Relaxed crystal structures

PbNi2V2O8 (I41cd), relaxed in r2SCAN+U:
{"group": "I4_1cd", "cell": {"a": 12.282, "c": 8.372}, "sites": [["Pb", "8a", 0, 0, 0], ["Ni", "16b", 0.1675, 0.1717, 0.3273], ["V", "16b", 0.0797, 0.262, 0.9583], ["O", "16b", 0.0024, 0.1749, 0.3569], ["O", "16b", 0.0052, 0.351, 0.5569], ["O", "16b", 0.1581, 0.1844, 0.0866], ["O", "16b", 0.1618, 0.3292, 0.8217]]}

Mg2CoV2O8 (Cmce), relaxed in r2SCAN+U:
{"group": "Cmce", "cell": {"a": 6.034, "b": 11.435, "c": 8.301}, "sites": [["Mg", "8e", 0.25, 0.1345, 0.25], ["Co", "4a", 0, 0, 0], ["V", "8f", 0, 0.1214, 0.6195], ["O", "8f", 0, 0.0017, 0.247], ["O", "8f", 0, 0.249, 0.7266], ["O", "16g", 0.2288, 0.1177, 0.5004]]}

Sr2PbV2O8 (R3m), relaxed in r2SCAN+U:
{"group": "R3m", "cell": {"a": 5.641, "c": 20.15}, "sites": [["Sr", "3a", 0, 0, 0], ["Sr", "3a", 0, 0, 0.2006], ["Pb", "3a", 0, 0, 0.403], ["V", "3a", 0, 0, 0.606], ["V", "3a", 0, 0, 0.7953], ["O", "3a", 0, 0, 0.5217], ["O", "3a", 0, 0, 0.8793], ["O", "9b", 0.1656, 0.8344, 0.7668], ["O", "9b", 0.1681, 0.8319, 0.3009]]}

CaCu2V2O8 (P21/c), relaxed in r2SCANh:
{"group": "P2_1/c", "cell": {"a": 6.504, "b": 8.643, "c": 12.043, "beta": 96.72}, "sites": [["Ca", "4e", 0.1594, 0.1728, 0.4818], ["Cu", "4e", 0.2456, 0.6819, 0.8474], ["Cu", "4e", 0.4042, 0.0548, 0.862], ["V", "4e", 0.0803, 0.0355, 0.1691], ["V", "4e", 0.3904, 0.5946, 0.1389], ["O", "4e", 0.0113, 0.2223, 0.1321], ["O", "4e", 0.115, 0.0907, 0.8813], ["O", "4e", 0.1231, 0.0199, 0.3108], ["O", "4e", 0.1796, 0.5924, 0.0457], ["O", "4e", 0.3028, 0.5075, 0.6171], ["O", "4e", 0.3393, 0.6301, 0.2766], ["O", "4e", 0.4528, 0.2349, 0.4028], ["O", "4e", 0.5156, 0.588, 0.8713]]}

BaCd2V2O8 (P-3), relaxed in r2SCAN+U:
{"group": "P-3", "cell": {"a": 5.703, "c": 8.594}, "sites": [["Ba", "1a", 0, 0, 0], ["Cd", "2d", "1/3", "2/3", 0.3039], ["V", "2d", "1/3", "2/3", 0.7441], ["O", "2d", "1/3", "2/3", 0.5492], ["O", "6g", 0.0352, 0.3978, 0.8118]]}

BaCa2V2O8 (P-3), relaxed in r2SCAN+U:
{"group": "P-3", "cell": {"a": 5.687, "c": 8.9}, "sites": [["Ba", "1a", 0, 0, 0], ["Ca", "2d", "1/3", "2/3", 0.3151], ["V", "2d", "1/3", "2/3", 0.7552], ["O", "2d", "1/3", "2/3", 0.5653], ["O", "6g", 0.0322, 0.3968, 0.8154]]}

BaZn2V2O8 (P-3), relaxed in r2SCAN+U:
{"group": "P-3", "cell": {"a": 5.555, "c": 8.146}, "sites": [["Ba", "1a", 0, 0, 0], ["Zn", "2d", "1/3", "2/3", 0.2912], ["V", "2d", "1/3", "2/3", 0.7282], ["O", "2d", "1/3", "2/3", 0.5238], ["O", "6g", 0.0188, 0.4065, 0.8026]]}

Rb2ZrV2O8 (P-3), relaxed in r2SCAN+U:
{"group": "P-3", "cell": {"a": 5.538, "c": 9.353}, "sites": [["Rb", "2d", "1/3", "2/3", 0.3365], ["Zr", "1a", 0, 0, 0], ["V", "2d", "1/3", "2/3", 0.8151], ["O", "2d", "1/3", "2/3", 0.6378], ["O", "6g", 0.0783, 0.3397, 0.8706]]}

SrNi2V2O8 (I41cd), relaxed in r2SCAN+U:
{"group": "I4_1cd", "cell": {"a": 12.179, "c": 8.335}, "sites": [["Sr", "8a", 0, 0, 0], ["Ni", "16b", 0.1666, 0.17, 0.2809], ["V", "16b", 0.0797, 0.2592, 0.9097], ["O", "16b", 0.0037, 0.3521, 0.5035], ["O", "16b", 0.0015, 0.171, 0.3088], ["O", "16b", 0.1605, 0.3314, 0.7741], ["O", "16b", 0.1573, 0.1795, 0.0401]]}

BaSr2V2O8 (R-3m), relaxed in r2SCAN+U:
{"group": "R-3m", "cell": {"a": 5.654, "c": 20.483}, "sites": [["Ba", "3a", 0, 0, 0], ["Sr", "6c", 0, 0, 0.2036], ["V", "6c", 0, 0, 0.4091], ["O", "6c", 0, 0, 0.3257], ["O", "18h", 0.1639, 0.8361, 0.562]]}

BaMg2V2O8 (P-3), relaxed in r2SCAN+U:
{"group": "P-3", "cell": {"a": 5.587, "c": 8.143}, "sites": [["Ba", "1a", 0, 0, 0], ["Mg", "2d", "1/3", "2/3", 0.2912], ["V", "2d", "1/3", "2/3", 0.7318], ["O", "2d", "1/3", "2/3", 0.5272], ["O", "6g", 0.0191, 0.4086, 0.8036]]}
